Relaxed structures: P-3m1 Nd2O3(0001) on Pm-3m SrTiO3(100)

6 cells of Nd2O3(0001) on 5 of SrTiO3(100), with [11-20] along [010]; the film is strained by +1.6% and −2.2% in the plane and +0.7% along its normal. The learned potential PET-MAD placed the film on the substrate, for up to three pairs of terminations. DFT then relaxed up to 6 Å on each side of the interface, with the rest of the substrate held and the rest of the film rigid, and the same atoms of each slab alone.

The interface (48 Nd, 147 O, 25 Sr and 25 Ti atoms), relaxed in r2SCAN+rVV10:
245
Lattice="3.902 0 0 0 19.5099 0 0 0 56" pbc="T T F"
O 1.948 1.948 6.7
O 1.948 5.85 6.7
O 1.948 9.752 6.7
O 1.948 13.654 6.7
O 1.948 17.556 6.7
Sr 0.004 0.002 6.909
Sr 0.004 3.904 6.909
Sr 0.004 7.806 6.909
Sr 0.004 11.708 6.909
Sr 0.004 15.61 6.909
O 3.901 1.949 8.647
Ti 1.952 1.952 8.601
O 1.95 3.9 8.646
Ti 1.952 5.854 8.601
O 3.901 5.851 8.647
O 1.95 7.802 8.646
Ti 1.952 9.756 8.601
O 3.901 9.753 8.647
O 1.95 11.704 8.646
Ti 1.952 13.658 8.601
O 3.901 13.655 8.647
O 1.95 15.606 8.646
Ti 1.952 17.56 8.601
O 3.901 17.557 8.647
O 1.95 19.508 8.646
O 1.95 1.949 10.612
O 1.95 5.851 10.612
O 1.95 9.753 10.612
O 1.95 13.655 10.612
O 1.95 17.557 10.612
Sr 0.002 0.001 10.654
Sr 0.002 3.903 10.654
Sr 0.002 7.805 10.654
Sr 0.002 11.707 10.654
Sr 0.002 15.609 10.654
O 1.951 0 12.547
O 0 1.951 12.547
Ti 1.951 1.951 12.547
O 1.951 3.902 12.547
O 0 5.853 12.547
Ti 1.951 5.853 12.547
O 1.951 7.804 12.547
O 0 9.755 12.547
Ti 1.951 9.755 12.547
O 1.951 11.706 12.547
O 0 13.657 12.547
Ti 1.951 13.657 12.547
O 1.951 15.608 12.547
O 0 17.559 12.547
Ti 1.951 17.559 12.547
Sr 0 0 14.498
O 1.951 1.951 14.498
Sr 0 3.902 14.498
O 1.951 5.853 14.498
Sr 0 7.804 14.498
O 1.951 9.755 14.498
Sr 0 11.706 14.498
O 1.951 13.657 14.498
Sr 0 15.608 14.498
O 1.951 17.559 14.498
O 1.951 0 16.449
O 0 1.951 16.449
Ti 1.951 1.951 16.449
O 1.951 3.902 16.449
O 0 5.853 16.449
Ti 1.951 5.853 16.449
O 1.951 7.804 16.449
O 0 9.755 16.449
Ti 1.951 9.755 16.449
O 1.951 11.706 16.449
O 0 13.657 16.449
Ti 1.951 13.657 16.449
O 1.951 15.608 16.449
O 0 17.559 16.449
Ti 1.951 17.559 16.449
Sr 0 0 18.4
O 1.951 1.951 18.4
Sr 0 3.902 18.4
O 1.951 5.853 18.4
Sr 0 7.804 18.4
O 1.951 9.755 18.4
Sr 0 11.706 18.4
O 1.951 13.657 18.4
Sr 0 15.608 18.4
O 1.951 17.559 18.4
O 1.952 19.48 20.248
Ti 1.951 1.935 20.35
O 3.9 1.954 20.321
Ti 1.944 5.867 20.35
O 3.895 5.871 20.334
O 1.947 7.834 20.312
O 0.008 13.643 20.346
Ti 1.957 13.687 20.342
Ti 1.96 17.596 20.346
O 1.947 3.907 20.405
Ti 1.947 9.755 20.354
O 3.896 9.766 20.41
O 1.951 11.693 20.371
O 1.955 15.604 20.352
O 0.005 17.54 20.363
O 1.947 1.689 22.228
Sr 3.892 3.913 22.238
O 1.931 6.008 22.272
Sr 3.887 7.809 22.337
Sr 0.005 11.736 22.259
O 1.978 13.674 22.287
Sr 0.025 15.691 22.274
O 1.964 17.618 22.319
Sr 0.01 19.506 22.327
O 1.93 9.717 22.399
O 1.943 3.82 23.86
O 3.889 1.981 24.138
Ti 1.928 1.975 24.188
O 3.875 5.733 24.16
Ti 1.933 5.935 24.218
O 1.922 11.752 24.157
Ti 1.992 13.76 24.215
O 1.933 15.592 24.225
O 0.012 17.464 24.24
Ti 1.933 9.802 24.335
O 0.024 13.727 24.316
Ti 2.018 17.642 24.306
O 1.922 7.831 24.392
O 1.942 19.475 24.478
O 3.863 9.866 24.566
O 1.903 5.152 25.929
Nd 3.852 3.791 25.951
O 1.925 2.248 26.068
Nd 0.077 12.084 26.1
O 2.016 13.527 26.168
Nd 0.098 15.838 26.24
O 1.991 17.226 26.208
O 1.883 10.239 26.295
Nd 1.837 0.063 27.061
Nd 3.817 9.17 27.095
O 3.796 7.039 27.231
Nd 1.84 6.137 27.87
O 3.79 18.778 28.011
O 3.824 4.498 28.281
O 0.704 15.209 28.297
O 3.81 11.374 28.444
O 1.829 8.454 28.692
O 1.768 1.534 28.884
Nd 1.735 3.608 29.944
Nd 3.751 13.662 29.869
Nd 3.709 0.609 30.036
Nd 1.789 10.512 29.952
Nd 1.633 16.792 29.999
Nd 3.74 7.313 30.151
O 1.786 6.066 30.436
O 1.762 12.73 30.578
O 3.738 9.436 30.725
O 3.58 15.845 30.71
O 1.747 18.906 30.668
O 3.7 2.797 30.764
O 3.691 0.594 32.431
O 1.74 3.846 32.431
O 3.691 7.097 32.431
O 1.74 10.349 32.431
O 3.691 13.601 32.431
O 1.74 16.852 32.431
Nd 3.692 2.806 33.079
Nd 1.741 6.058 33.079
Nd 3.692 9.31 33.079
Nd 1.741 12.561 33.079
Nd 3.692 15.813 33.079
Nd 1.741 19.065 33.079
O 1.739 1.696 34.573
O 3.69 4.947 34.573
O 1.739 8.199 34.573
O 3.69 11.451 34.573
O 1.739 14.703 34.573
O 3.69 17.954 34.573
Nd 3.693 0.587 36.065
Nd 1.742 3.838 36.065
Nd 3.693 7.09 36.065
Nd 1.742 10.342 36.065
Nd 3.693 13.593 36.065
Nd 1.742 16.845 36.065
O 3.693 2.799 36.716
O 1.742 6.051 36.716
O 3.693 9.302 36.716
O 1.742 12.554 36.716
O 3.693 15.806 36.716
O 1.742 19.057 36.716
O 3.691 0.594 38.456
O 1.74 3.846 38.456
O 3.691 7.097 38.456
O 1.74 10.349 38.456
O 3.691 13.601 38.456
O 1.74 16.852 38.456
Nd 3.692 2.806 39.104
Nd 1.741 6.058 39.104
Nd 3.692 9.31 39.104
Nd 1.741 12.561 39.104
Nd 3.692 15.813 39.104
Nd 1.741 19.065 39.104
O 1.739 1.696 40.598
O 3.69 4.947 40.598
O 1.739 8.199 40.598
O 3.69 11.451 40.598
O 1.739 14.703 40.598
O 3.69 17.954 40.598
Nd 3.693 0.587 42.09
Nd 1.742 3.838 42.09
Nd 3.693 7.09 42.09
Nd 1.742 10.342 42.09
Nd 3.693 13.593 42.09
Nd 1.742 16.845 42.09
O 3.693 2.799 42.742
O 1.742 6.051 42.742
O 3.693 9.302 42.742
O 1.742 12.554 42.742
O 3.693 15.806 42.742
O 1.742 19.057 42.742
O 3.693 0.576 44.55
O 1.742 3.828 44.55
O 3.693 7.079 44.55
O 1.742 10.331 44.55
O 3.693 13.583 44.55
O 1.742 16.834 44.55
Nd 3.691 2.785 45.251
Nd 1.74 6.036 45.251
Nd 3.691 9.288 45.251
Nd 1.74 12.54 45.251
Nd 3.691 15.791 45.251
Nd 1.74 19.043 45.251
O 1.746 1.661 46.793
O 3.697 4.913 46.793
O 1.746 8.164 46.793
O 3.697 11.416 46.793
O 1.746 14.668 46.793
O 3.697 17.919 46.793
Nd 3.693 0.506 48.369
Nd 1.742 3.758 48.369
Nd 3.693 7.01 48.369
Nd 1.742 10.261 48.369
Nd 3.693 13.513 48.369
Nd 1.742 16.765 48.369
O 3.696 2.711 49.057
O 1.745 5.963 49.057
O 3.696 9.214 49.057
O 1.745 12.466 49.057
O 3.696 15.718 49.057
O 1.745 18.969 49.057

The strained slab of P-3m1 Nd2O3(0001) alone (48 Nd and 72 O atoms), relaxed in r2SCAN+rVV10:
120
Lattice="3.902 0 0 0 19.5099 0 0 0 36" pbc="T T F"
O 3.692 0.698 6.799
O 1.741 3.949 6.799
O 3.692 7.201 6.799
O 1.741 10.453 6.799
O 3.692 13.704 6.799
O 1.741 16.956 6.799
Nd 3.692 2.909 7.445
Nd 1.741 6.161 7.445
Nd 3.692 9.413 7.445
Nd 1.741 12.664 7.445
Nd 3.692 15.916 7.445
Nd 1.741 19.168 7.445
O 1.741 1.739 8.96
O 3.692 4.991 8.96
O 1.741 8.243 8.96
O 3.692 11.494 8.96
O 1.741 14.746 8.96
O 3.692 17.998 8.96
Nd 3.692 0.603 10.446
Nd 1.741 3.854 10.446
Nd 3.692 7.106 10.446
Nd 1.741 10.358 10.446
Nd 3.692 13.609 10.446
Nd 1.741 16.861 10.446
O 3.692 2.813 11.097
O 1.741 6.064 11.097
O 3.692 9.316 11.097
O 1.741 12.567 11.097
O 3.692 15.819 11.097
O 1.741 19.071 11.097
O 3.691 0.582 12.845
O 1.74 3.834 12.845
O 3.691 7.085 12.845
O 1.74 10.337 12.845
O 3.691 13.589 12.845
O 1.74 16.84 12.845
Nd 3.693 2.795 13.493
Nd 1.742 6.046 13.493
Nd 3.693 9.298 13.493
Nd 1.742 12.55 13.493
Nd 3.693 15.801 13.493
Nd 1.742 19.053 13.493
O 1.74 1.684 14.987
O 3.691 4.936 14.987
O 1.74 8.187 14.987
O 3.691 11.439 14.987
O 1.74 14.691 14.987
O 3.691 17.942 14.987
Nd 3.693 0.575 16.479
Nd 1.742 3.826 16.479
Nd 3.693 7.078 16.479
Nd 1.742 10.33 16.479
Nd 3.693 13.581 16.479
Nd 1.742 16.833 16.479
O 3.694 2.787 17.13
O 1.743 6.039 17.13
O 3.694 9.29 17.13
O 1.743 12.542 17.13
O 3.694 15.794 17.13
O 1.743 19.045 17.13
O 3.691 0.582 18.87
O 1.74 3.834 18.87
O 3.691 7.085 18.87
O 1.74 10.337 18.87
O 3.691 13.589 18.87
O 1.74 16.84 18.87
Nd 3.693 2.795 19.518
Nd 1.742 6.046 19.518
Nd 3.693 9.298 19.518
Nd 1.742 12.55 19.518
Nd 3.693 15.801 19.518
Nd 1.742 19.053 19.518
O 1.74 1.684 21.012
O 3.691 4.936 21.012
O 1.74 8.187 21.012
O 3.691 11.439 21.012
O 1.74 14.691 21.012
O 3.691 17.942 21.012
Nd 3.693 0.575 22.504
Nd 1.742 3.826 22.504
Nd 3.693 7.078 22.504
Nd 1.742 10.33 22.504
Nd 3.693 13.581 22.504
Nd 1.742 16.833 22.504
O 3.694 2.787 23.156
O 1.743 6.039 23.156
O 3.694 9.29 23.156
O 1.743 12.542 23.156
O 3.694 15.794 23.156
O 1.743 19.045 23.156
O 3.693 0.564 24.964
O 1.742 3.816 24.964
O 3.693 7.068 24.964
O 1.742 10.319 24.964
O 3.693 13.571 24.964
O 1.742 16.823 24.964
Nd 3.691 2.773 25.665
Nd 1.74 6.025 25.665
Nd 3.691 9.276 25.665
Nd 1.74 12.528 25.665
Nd 3.691 15.78 25.665
Nd 1.74 19.031 25.665
O 1.746 1.649 27.207
O 3.697 4.901 27.207
O 1.746 8.152 27.207
O 3.697 11.404 27.207
O 1.746 14.656 27.207
O 3.697 17.907 27.207
Nd 3.694 0.494 28.784
Nd 1.743 3.746 28.784
Nd 3.694 6.998 28.784
Nd 1.743 10.249 28.784
Nd 3.694 13.501 28.784
Nd 1.743 16.753 28.784
O 3.696 2.699 29.471
O 1.745 5.951 29.471
O 3.696 9.203 29.471
O 1.745 12.454 29.471
O 3.696 15.706 29.471
O 1.745 18.957 29.471

The interface (48 Nd, 147 O, 25 Sr and 25 Ti atoms), relaxed in r2SCAN+rVV10:
245
Lattice="3.902 0 0 0 19.5099 0 0 0 56" pbc="T T F"
O 1.989 0.035 6.683
O 0.046 1.98 6.689
O 1.989 3.937 6.683
O 0.046 5.881 6.689
O 1.989 7.839 6.683
O 0.046 9.783 6.689
O 1.989 11.741 6.683
O 0.046 13.685 6.689
O 1.989 15.643 6.683
O 0.046 17.587 6.689
Ti 1.89 1.905 6.777
Ti 1.89 5.806 6.777
Ti 1.89 9.708 6.777
Ti 1.89 13.61 6.777
Ti 1.89 17.512 6.777
Sr 3.867 3.886 8.517
Sr 3.867 7.787 8.517
Sr 3.867 11.69 8.517
Sr 3.867 15.591 8.517
Sr 3.867 19.494 8.517
O 1.97 1.957 8.618
O 1.97 5.859 8.618
O 1.97 9.761 8.618
O 1.97 13.663 8.618
O 1.97 17.565 8.618
O 1.979 0 10.569
Ti 1.908 1.948 10.585
O 0.022 1.952 10.568
O 1.979 3.902 10.569
Ti 1.908 5.85 10.585
O 0.022 5.854 10.568
O 1.979 7.804 10.569
O 0.022 9.756 10.568
Ti 1.908 9.752 10.585
O 1.979 11.707 10.569
O 0.022 13.658 10.568
Ti 1.908 13.654 10.585
O 1.979 15.608 10.569
O 0.022 17.56 10.568
Ti 1.908 17.556 10.585
Sr 0 0 12.507
O 1.951 1.951 12.507
Sr 0 3.902 12.507
O 1.951 5.853 12.507
Sr 0 7.804 12.507
O 1.951 9.755 12.507
Sr 0 11.706 12.507
O 1.951 13.657 12.507
Sr 0 15.608 12.507
O 1.951 17.559 12.507
O 1.951 0 14.458
O 0 1.951 14.458
Ti 1.951 1.951 14.458
O 1.951 3.902 14.458
O 0 5.853 14.458
Ti 1.951 5.853 14.458
O 1.951 7.804 14.458
O 0 9.755 14.458
Ti 1.951 9.755 14.458
O 1.951 11.706 14.458
O 0 13.657 14.458
Ti 1.951 13.657 14.458
O 1.951 15.608 14.458
O 0 17.559 14.458
Ti 1.951 17.559 14.458
Sr 0 0 16.409
O 1.951 1.951 16.409
Sr 0 3.902 16.409
O 1.951 5.853 16.409
Sr 0 7.804 16.409
O 1.951 9.755 16.409
Sr 0 11.706 16.409
O 1.951 13.657 16.409
Sr 0 15.608 16.409
O 1.951 17.559 16.409
O 1.951 0 18.36
O 0 1.951 18.36
Ti 1.951 1.951 18.36
O 1.951 3.902 18.36
O 0 5.853 18.36
Ti 1.951 5.853 18.36
O 1.951 7.804 18.36
O 0 9.755 18.36
Ti 1.951 9.755 18.36
O 1.951 11.706 18.36
O 0 13.657 18.36
Ti 1.951 13.657 18.36
O 1.951 15.608 18.36
O 0 17.559 18.36
Ti 1.951 17.559 18.36
Sr 0.005 3.902 20.237
Sr 0.008 7.809 20.237
O 1.978 1.985 20.29
O 1.935 5.851 20.283
O 1.992 9.737 20.283
Sr 0 11.718 20.27
O 1.906 13.7 20.336
Sr 3.889 15.621 20.316
O 1.934 17.519 20.338
Sr 0.001 19.466 20.277
O 1.952 0.057 22.182
O 0.035 1.995 22.219
Ti 1.966 1.971 22.238
O 1.969 3.929 22.183
Ti 1.971 5.852 22.237
O 3.889 5.858 22.206
O 1.965 7.782 22.172
O 0.051 9.735 22.201
O 1.95 11.666 22.203
Ti 1.961 9.724 22.254
Ti 1.94 13.63 22.347
O 3.842 13.673 22.277
O 3.877 17.546 22.311
Ti 1.933 17.558 22.405
O 1.933 15.61 22.516
Sr 3.821 0.097 23.927
Sr 0.107 3.942 23.915
Sr 3.89 7.759 23.921
Sr 3.877 11.604 23.961
O 2.066 2.091 24.241
O 1.853 5.853 24.221
O 2.138 9.612 24.191
O 1.749 13.39 24.232
Sr 0.082 15.499 24.229
O 1.885 17.903 24.266
O 3.396 0.36 26.314
O 0.643 3.817 26.314
O 3.397 7.334 26.276
O 0.604 10.724 26.251
O 3.396 13.914 26.297
O 1.198 16.509 26.633
Nd 2.579 2.58 26.688
Nd 1.45 6.074 26.732
Nd 2.574 9.517 26.75
Nd 1.42 12.831 26.813
Nd 1.458 18.771 26.904
Nd 3.179 15.714 27.626
O 1.412 1.466 28.442
O 2.722 4.936 28.404
O 1.414 8.186 28.428
O 2.679 11.44 28.452
O 1.248 14.459 28.638
O 3.112 17.916 28.587
Nd 1.184 3.767 29.929
Nd 3.041 6.979 29.92
Nd 3.149 0.527 29.956
Nd 1.168 10.17 29.969
Nd 3.047 13.333 30.049
Nd 1.182 16.805 30.113
O 3.13 15.668 30.542
O 3.116 2.725 30.61
O 1.108 5.947 30.631
O 3.102 9.18 30.65
O 1.101 12.367 30.725
O 1.2 18.967 30.682
O 3.1 0.45 32.401
O 1.149 3.702 32.401
O 3.1 6.953 32.401
O 1.149 10.205 32.401
O 3.1 13.457 32.401
O 1.149 16.708 32.401
Nd 3.102 2.663 33.049
Nd 1.151 5.914 33.049
Nd 3.102 9.166 33.049
Nd 1.151 12.418 33.049
Nd 3.102 15.669 33.049
Nd 1.151 18.921 33.049
O 1.149 1.552 34.543
O 3.1 4.803 34.543
O 1.149 8.055 34.543
O 3.1 11.307 34.543
O 1.149 14.559 34.543
O 3.1 17.81 34.543
Nd 3.102 0.443 36.035
Nd 1.151 3.694 36.035
Nd 3.102 6.946 36.035
Nd 1.151 10.198 36.035
Nd 3.102 13.449 36.035
Nd 1.151 16.701 36.035
O 3.103 2.655 36.686
O 1.152 5.907 36.686
O 3.103 9.158 36.686
O 1.152 12.41 36.686
O 3.103 15.662 36.686
O 1.152 18.913 36.686
O 3.1 0.45 38.426
O 1.149 3.702 38.426
O 3.1 6.953 38.426
O 1.149 10.205 38.426
O 3.1 13.457 38.426
O 1.149 16.708 38.426
Nd 3.102 2.663 39.074
Nd 1.151 5.914 39.074
Nd 3.102 9.166 39.074
Nd 1.151 12.418 39.074
Nd 3.102 15.669 39.074
Nd 1.151 18.921 39.074
O 1.149 1.552 40.569
O 3.1 4.803 40.569
O 1.149 8.055 40.569
O 3.1 11.307 40.569
O 1.149 14.559 40.569
O 3.1 17.81 40.569
Nd 3.102 0.443 42.06
Nd 1.151 3.694 42.06
Nd 3.102 6.946 42.06
Nd 1.151 10.198 42.06
Nd 3.102 13.449 42.06
Nd 1.151 16.701 42.06
O 3.103 2.655 42.712
O 1.152 5.907 42.712
O 3.103 9.158 42.712
O 1.152 12.41 42.712
O 3.103 15.662 42.712
O 1.152 18.913 42.712
O 3.102 0.432 44.52
O 1.151 3.684 44.52
O 3.102 6.936 44.52
O 1.151 10.187 44.52
O 3.102 13.439 44.52
O 1.151 16.691 44.52
Nd 3.1 2.641 45.221
Nd 1.149 5.893 45.221
Nd 3.1 9.144 45.221
Nd 1.149 12.396 45.221
Nd 3.1 15.648 45.221
Nd 1.149 18.899 45.221
O 1.155 1.517 46.763
O 3.106 4.769 46.763
O 1.155 8.02 46.763
O 3.106 11.272 46.763
O 1.155 14.524 46.763
O 3.106 17.775 46.763
Nd 3.103 0.362 48.34
Nd 1.152 3.614 48.34
Nd 3.103 6.866 48.34
Nd 1.152 10.117 48.34
Nd 3.103 13.369 48.34
Nd 1.152 16.621 48.34
O 3.105 2.567 49.027
O 1.154 5.819 49.027
O 3.105 9.07 49.027
O 1.154 12.322 49.027
O 3.105 15.574 49.027
O 1.154 18.825 49.027
